Relaxed structures: Fm-3m Pb(100) on Pm-3m TiIr3(100)

5 cells of Pb(100) on 4 of TiIr3(100), with [031] along [010]; the film is strained by −2.1% and −2.1% in the plane and +3.9% along its normal. The learned potential PET-MAD placed the film on the substrate, for up to three pairs of terminations. DFT then relaxed up to 6 Å on each side of the interface, with the rest of the substrate held and the rest of the film rigid, and the same atoms of each slab alone.

The interface (Ir36Pb25Ti12), relaxed in r2SCAN+rVV10:
73
Lattice="7.6816 0 0 0 7.6816 0 0 0 35.84" pbc="T T F"
Ir 1.925 1.917 6.777
Ir 5.765 1.917 6.777
Ir 1.925 5.758 6.777
Ir 5.765 5.758 6.777
Ti 0.004 -0.001 6.882
Ti 3.844 -0.001 6.882
Ti 0.004 3.84 6.882
Ti 3.844 3.84 6.882
Ir 1.922 -0.001 8.674
Ir 5.763 -0.001 8.674
Ir 0.003 1.917 8.673
Ir 3.844 1.917 8.673
Ir 1.922 3.84 8.674
Ir 5.763 3.84 8.674
Ir 0.003 5.758 8.673
Ir 3.844 5.758 8.673
Ir 1.919 1.919 10.597
Ir 5.76 1.919 10.597
Ir 1.919 5.76 10.597
Ir 5.76 5.76 10.597
Ti 3.838 0 10.658
Ti 7.679 0 10.658
Ti 3.838 3.841 10.658
Ti 7.679 3.841 10.658
Ir 1.92 0.001 12.505
Ir 0 1.917 12.508
Ir 3.842 1.918 12.504
Ir 1.922 3.841 12.508
Ir 5.758 3.839 12.508
Ir 3.838 5.761 12.505
Ir 7.68 5.763 12.507
Ir 5.759 7.679 12.504
Ti 3.84 3.84 14.413
Ti 7.68 7.681 14.413
Ti 3.839 -0.001 14.499
Ir 1.936 1.905 14.46
Ir 5.745 1.902 14.461
Ti -0.001 3.84 14.498
Ir 1.934 5.777 14.461
Ir 5.744 5.776 14.462
Ir 1.882 0.004 16.32
Ir 0.013 1.899 16.269
Ir 3.845 1.958 16.322
Ir 5.739 3.827 16.268
Ir 1.94 3.853 16.271
Ir 3.834 5.722 16.32
Ir 7.668 5.782 16.27
Ir 5.798 7.675 16.322
Pb 3.838 7.678 18.404
Pb 6.063 2.123 18.479
Pb 1.713 2.221 18.486
Pb 5.964 5.454 18.481
Pb 1.614 5.553 18.489
Pb 1.564 0.694 21.44
Pb 0.049 3.769 21.423
Pb 3.109 5.288 21.438
Pb 4.651 2.241 21.453
Pb 6.198 6.834 21.454
Pb 6.955 1.462 23.773
Pb 2.346 2.998 23.773
Pb 5.418 4.535 23.773
Pb 0.809 6.071 23.773
Pb 3.882 7.607 23.773
Pb 1.577 0.69 26.439
Pb 4.65 2.227 26.439
Pb 0.041 3.763 26.439
Pb 3.114 5.299 26.439
Pb 6.186 6.836 26.439
Pb 6.955 1.459 28.903
Pb 2.346 2.995 28.903
Pb 5.418 4.531 28.903
Pb 0.809 6.068 28.903
Pb 3.882 7.604 28.903

The strained slab of Fm-3m Pb(100) alone (Pb25), relaxed in r2SCAN+rVV10:
25
Lattice="7.6816 0 0 0 7.6816 0 0 0 24" pbc="T T F"
Pb 6.959 1.463 7.211
Pb 2.35 2.999 7.211
Pb 5.422 4.535 7.211
Pb 0.813 6.072 7.211
Pb 3.886 7.608 7.211
Pb 1.581 0.693 9.527
Pb 4.654 2.23 9.527
Pb 0.045 3.766 9.527
Pb 3.118 5.302 9.527
Pb 6.19 6.839 9.527
Pb 6.958 1.462 11.992
Pb 2.349 2.998 11.992
Pb 5.422 4.535 11.992
Pb 0.813 6.071 11.992
Pb 3.886 7.607 11.992
Pb 1.581 0.69 14.658
Pb 4.654 2.227 14.658
Pb 0.044 3.763 14.658
Pb 3.117 5.3 14.658
Pb 6.19 6.836 14.658
Pb 6.958 1.459 17.122
Pb 2.349 2.995 17.122
Pb 5.422 4.531 17.122
Pb 0.813 6.068 17.122
Pb 3.886 7.604 17.122

The interface (Ir36Pb25Ti12), relaxed in r2SCAN+rVV10:
73
Lattice="7.6816 0 0 0 7.6816 0 0 0 35.84" pbc="T T F"
Ir 0.002 1.923 6.791
Ir 3.843 1.923 6.791
Ir 1.926 3.839 6.791
Ir 5.767 3.839 6.791
Ir 0.002 5.763 6.791
Ir 3.843 5.763 6.791
Ir 1.926 7.68 6.791
Ir 5.767 7.68 6.791
Ti 0.002 0.002 8.617
Ti 3.843 0.002 8.617
Ir 1.921 1.919 8.596
Ir 5.762 1.919 8.596
Ti 0.002 3.843 8.617
Ti 3.843 3.843 8.617
Ir 1.921 5.76 8.596
Ir 5.762 5.76 8.596
Ir 1.921 0 10.541
Ir 5.762 0 10.541
Ir 0.002 1.92 10.541
Ir 3.842 1.92 10.541
Ir 1.921 3.841 10.541
Ir 5.762 3.841 10.541
Ir 0.002 5.761 10.541
Ir 3.842 5.761 10.541
Ti 3.846 0.005 12.421
Ti 7.678 0.004 12.421
Ir 1.922 1.92 12.441
Ir 5.762 1.92 12.449
Ti 3.847 3.837 12.421
Ti 7.679 3.836 12.421
Ir 1.922 5.761 12.437
Ir 5.762 5.761 12.441
Ir 1.917 0.009 14.388
Ir 5.764 0.011 14.417
Ir 3.853 1.918 14.417
Ir 7.672 1.922 14.417
Ir 1.926 3.831 14.388
Ir 5.76 3.83 14.417
Ir 3.851 5.765 14.388
Ir 7.673 5.756 14.388
Ti 0.038 3.857 16.149
Ti 3.825 3.877 16.15
Ti 0.018 7.645 16.149
Ti 3.806 7.664 16.149
Ir 1.921 1.92 16.286
Ir 1.921 5.761 16.256
Ir 5.762 5.761 16.286
Ir 5.762 1.92 16.361
Pb 0.293 1.787 18.536
Pb 3.549 2.051 18.536
Pb 5.894 4.133 18.537
Pb 5.63 7.388 18.536
Pb 1.924 5.756 18.839
Pb 2.645 0.371 21.268
Pb 1.183 3.465 21.266
Pb 4.21 5.027 21.267
Pb 7.304 6.489 21.266
Pb 5.755 1.919 21.358
Pb 0.381 1.15 23.644
Pb 3.453 2.686 23.644
Pb 6.526 4.223 23.644
Pb 1.917 5.759 23.644
Pb 4.99 7.295 23.644
Pb 2.685 0.379 26.31
Pb 5.757 1.915 26.31
Pb 1.148 3.451 26.31
Pb 4.221 4.987 26.31
Pb 7.294 6.524 26.31
Pb 0.381 1.147 28.774
Pb 3.453 2.683 28.774
Pb 6.526 4.219 28.774
Pb 1.917 5.756 28.774
Pb 4.989 7.292 28.774
